Relaxed structures: LaRh2B2N

In LaRh2B2N, every N atom was replaced by C, O or P. Each began in the structure of LaRh2B2N, and the atoms and the lattice relaxed within its symmetry.

LaRh2B2C (I4/mmm), relaxed in r2SCAN-L (VASP):
{"group": "I4/mmm", "cell": {"a": 3.896, "c": 10.348}, "sites": [["B", "4e", 0, 0, 0.3553], ["C", "2b", 0, 0, 0.5], ["La", "2a", 0, 0, 0], ["Rh", "4d", 0, 0.5, 0.25]]}

LaRh2B2C (I4/mmm), relaxed in r2SCAN+D3(BJ)-ATM (our DFT code):
{"group": "I4/mmm", "cell": {"a": 3.875, "c": 10.288}, "sites": [["B", "4e", 0, 0, 0.3543], ["C", "2b", 0, 0, 0.5], ["La", "2a", 0, 0, 0], ["Rh", "4d", 0, 0.5, 0.25]]}

LaRh2B2O (I4/mmm), relaxed in PBEsol (our DFT code):
{"group": "I4/mmm", "cell": {"a": 3.856, "c": 10.009}, "sites": [["B", "4e", 0, 0, 0.3481], ["La", "2a", 0, 0, 0], ["O", "2b", 0, 0, 0.5], ["Rh", "4d", 0, 0.5, 0.25]]}

LaRh2B2O (I4/mmm), relaxed in r2SCAN-L (VASP):
{"group": "I4/mmm", "cell": {"a": 3.898, "c": 10.124}, "sites": [["B", "4e", 0, 0, 0.3471], ["La", "2a", 0, 0, 0], ["O", "2b", 0, 0, 0.5], ["Rh", "4d", 0, 0.5, 0.25]]}

LaRh2B2O (I4/mmm), relaxed in r2SCAN+D3(BJ)-ATM (our DFT code):
{"group": "I4/mmm", "cell": {"a": 3.877, "c": 10.05}, "sites": [["B", "4e", 0, 0, 0.3475], ["La", "2a", 0, 0, 0], ["O", "2b", 0, 0, 0.5], ["Rh", "4d", 0, 0.5, 0.25]]}

LaRh2B2O (I4/mmm), relaxed in HSE06 (our DFT code):
{"group": "I4/mmm", "cell": {"a": 3.882, "c": 9.934}, "sites": [["B", "4e", 0, 0, 0.3468], ["La", "2a", 0, 0, 0], ["O", "2b", 0, 0, 0.5], ["Rh", "4d", 0, 0.5, 0.25]]}

LaRh2B2P (I4/mmm), unstable to distortion according to a learned potential, relaxed in PBEsol (our DFT code):
{"group": "I4/mmm", "cell": {"a": 3.981, "c": 11.118}, "sites": [["B", "4e", 0, 0, 0.3208], ["La", "2a", 0, 0, 0], ["P", "2b", 0, 0, 0.5], ["Rh", "4d", 0, 0.5, 0.25]]}

LaRh2B2P (I4/mmm), unstable to distortion according to a learned potential, relaxed in r2SCAN-L (VASP):
{"group": "I4/mmm", "cell": {"a": 4.024, "c": 11.287}, "sites": [["B", "4e", 0, 0, 0.3204], ["La", "2a", 0, 0, 0], ["P", "2b", 0, 0, 0.5], ["Rh", "4d", 0, 0.5, 0.25]]}

LaRh2B2P (I4/mmm), unstable to distortion according to a learned potential, relaxed in r2SCAN+D3(BJ)-ATM (our DFT code):
{"group": "I4/mmm", "cell": {"a": 4.001, "c": 11.215}, "sites": [["B", "4e", 0, 0, 0.3202], ["La", "2a", 0, 0, 0], ["P", "2b", 0, 0, 0.5], ["Rh", "4d", 0, 0.5, 0.25]]}

LaRh2B2P (I4/mmm), unstable to distortion according to a learned potential, relaxed in HSE06 (our DFT code):
{"group": "I4/mmm", "cell": {"a": 4.006, "c": 11.131}, "sites": [["B", "4e", 0, 0, 0.3179], ["La", "2a", 0, 0, 0], ["P", "2b", 0, 0, 0.5], ["Rh", "4d", 0, 0.5, 0.25]]}

LaRh2B2C (I4/mmm), held on the lattice of LaRh2B2N, relaxed in r2SCAN (our DFT code):
{"group": "I4/mmm", "cell": {"a": 3.901, "c": 9.923}, "sites": [["B", "4e", 0, 0, 0.351], ["C", "2b", 0, 0, 0.5], ["La", "2a", 0, 0, 0], ["Rh", "4d", 0, 0.5, 0.25]]}

LaRh2B2C (I4/mmm), held on the lattice of LaRh2B2N, relaxed in PBEsol (our DFT code):
{"group": "I4/mmm", "cell": {"a": 3.861, "c": 9.925}, "sites": [["B", "4e", 0, 0, 0.3506], ["C", "2b", 0, 0, 0.5], ["La", "2a", 0, 0, 0], ["Rh", "4d", 0, 0.5, 0.25]]}

LaRh2B2C (I4/mmm), held on the lattice of LaRh2B2N, relaxed in r2SCAN-L (VASP):
{"group": "I4/mmm", "cell": {"a": 3.915, "c": 9.959}, "sites": [["B", "4e", 0, 0, 0.3517], ["C", "2b", 0, 0, 0.5], ["La", "2a", 0, 0, 0], ["Rh", "4d", 0, 0.5, 0.25]]}

LaRh2B2C (I4/mmm), held on the lattice of LaRh2B2N, relaxed in r2SCAN+D3(BJ)-ATM (our DFT code):
{"group": "I4/mmm", "cell": {"a": 3.892, "c": 9.904}, "sites": [["B", "4e", 0, 0, 0.3509], ["C", "2b", 0, 0, 0.5], ["La", "2a", 0, 0, 0], ["Rh", "4d", 0, 0.5, 0.25]]}

LaRh2B2C (I4/mmm), held on the lattice of LaRh2B2N, relaxed in HSE06 (our DFT code):
{"group": "I4/mmm", "cell": {"a": 3.901, "c": 9.779}, "sites": [["B", "4e", 0, 0, 0.3494], ["C", "2b", 0, 0, 0.5], ["La", "2a", 0, 0, 0], ["Rh", "4d", 0, 0.5, 0.25]]}
